Relaxed surfaces of Ni5Pt3 (P2/m)

Miller indices refer to the conventional cell with roughly a = 4.4 Å, b = 2.6 Å, c = 8.7 Å, beta = 102.2°. A slab's termination, or an adsorbate's site, needn't be the most stable one. Unless it was free, the lattice is the bulk crystal's, which may come from another functional.

A (001) slab (10 Ni and 6 Pt atoms, net moment 10.8 μB), relaxed in r2SCAN with the first 8 atoms held:
16
Lattice="2.6722 0 0 0 4.4441 0 0 0 29.0266" pbc="T T F"
Pt 1.336 0.718 11.233
Ni 0 2.918 11.204
Ni 0 1.28 13.42
Pt 1.336 3.502 13.42
Pt 1.336 1.841 15.607
Ni 0 4.086 15.636
Ni 1.336 0.337 17.668
Ni 0 2.559 17.668
Pt 1.336 3.719 7.126
Ni 0 1.498 7.182
Ni 0 0 9.173
Ni 1.336 2.221 9.184
Ni 0 1.054 19.702
Pt 1.336 3.291 19.715
Pt 1.336 1.611 21.912
Ni 0 3.861 21.898

A (10-1) slab (15 Ni and 9 Pt atoms, net moment 16.7 μB), relaxed in r2SCAN with the first 8 atoms held:
24
Lattice="2.6722 0 0 0 8.8738 0 0 0 25.031" pbc="T T F"
Ni 0 1.506 11.365
Pt 1.336 3.796 11.445
Ni 1.336 8.233 11.445
Ni 0 6.086 11.525
Pt 1.336 0.899 13.48
Ni 0 3.155 13.573
Ni 0 7.592 13.573
Pt 1.336 5.411 13.666
Ni 0 2.815 7.155
Pt 1.336 5.047 7.155
Ni 1.336 0.604 7.278
Ni 0 7.344 7.293
Pt 1.336 2.16 9.256
Ni 0 4.435 9.275
Ni 0 8.859 9.345
Pt 1.336 6.692 9.426
Ni 0 0.225 15.632
Pt 1.336 2.499 15.688
Ni 1.336 6.958 15.691
Ni 0 4.795 15.778
Ni 0 6.311 17.744
Pt 1.336 8.51 17.735
Ni 0 1.848 17.817
Pt 1.336 4.128 17.874

A (111) slab (25 Ni and 15 Pt atoms, net moment 28.6 μB), relaxed in r2SCAN:
40
Lattice="5.1856 0 0 -0.2385 9.1012 0 0 0 22.8019" pbc="T T F"
Pt 2.668 3.026 7.13
Ni 3.826 5.344 7.122
Pt 1.262 5.366 7.081
Pt -0.13 7.708 7.108
Ni 1.357 0.788 7.198
Ni 3.945 0.792 7.235
Ni 0.023 3.006 7.16
Ni 2.437 7.68 7.171
Ni 2.466 4.546 9.218
Ni 1.065 6.913 9.244
Pt 1.278 2.179 9.289
Ni 3.843 2.187 9.262
Pt 5.064 4.548 9.263
Pt 3.648 6.901 9.264
Ni 2.339 9.085 9.301
Ni 4.933 9.081 9.279
Ni 2.492 1.373 11.403
Pt 5.113 1.39 11.432
Ni 1.097 3.73 11.401
Pt 3.689 3.73 11.401
Pt 2.266 6.07 11.37
Ni 4.886 6.087 11.399
Ni 0.977 8.281 11.401
Ni 3.57 8.281 11.401
Pt 3.731 0.559 13.538
Pt 2.315 2.912 13.539
Pt 0.916 5.281 13.513
Ni 3.536 5.273 13.54
Ni 2.207 7.481 13.523
Ni 4.802 7.476 13.5
Ni 1.128 0.547 13.558
Ni 4.912 2.914 13.584
Ni 2.17 4.454 15.641
Ni 0.836 6.672 15.603
Ni 3.434 6.668 15.567
Ni 4.703 8.882 15.631
Pt 0.931 2.094 15.721
Ni 3.553 2.116 15.68
Pt 4.711 4.434 15.672
Pt 2.084 8.853 15.694

A (10-2) slab (20 Ni and 12 Pt atoms, net moment 22.2 μB), relaxed in r2SCAN with the first 12 atoms held:
32
Lattice="2.6722 0 0 0 11.011 0 0 0 27.9375" pbc="T T F"
Pt 1.336 6.137 11.497
Pt 1.336 2.679 12.254
Ni 0 8.184 12.254
Pt 1.336 10.232 13.011
Ni 0 4.76 13.213
Ni 0 1.266 13.969
Ni 1.336 6.771 13.969
Ni 0 8.782 14.725
Pt 1.336 3.311 14.926
Ni 0 5.358 15.683
Pt 1.336 10.863 15.683
Pt 1.336 7.405 16.441
Ni 1.336 1.429 7.279
Ni 0 3.444 7.963
Pt 1.336 8.92 8.122
Pt 1.336 5.478 8.749
Ni 0 10.945 8.813
Pt 1.336 1.975 9.641
Ni 0 7.536 9.758
Ni 0 4.109 10.491
Ni 1.336 9.567 10.555
Ni 0 0.574 11.313
Ni 0 1.915 16.611
Ni 1.336 3.942 17.369
Ni 0 9.456 17.422
Ni 0 5.951 18.153
Pt 1.336 0.528 18.378
Ni 0 2.572 19.018
Pt 1.336 8.031 19.191
Pt 1.336 4.547 19.854
Ni 0 10.037 19.885
Ni 0 6.518 20.673
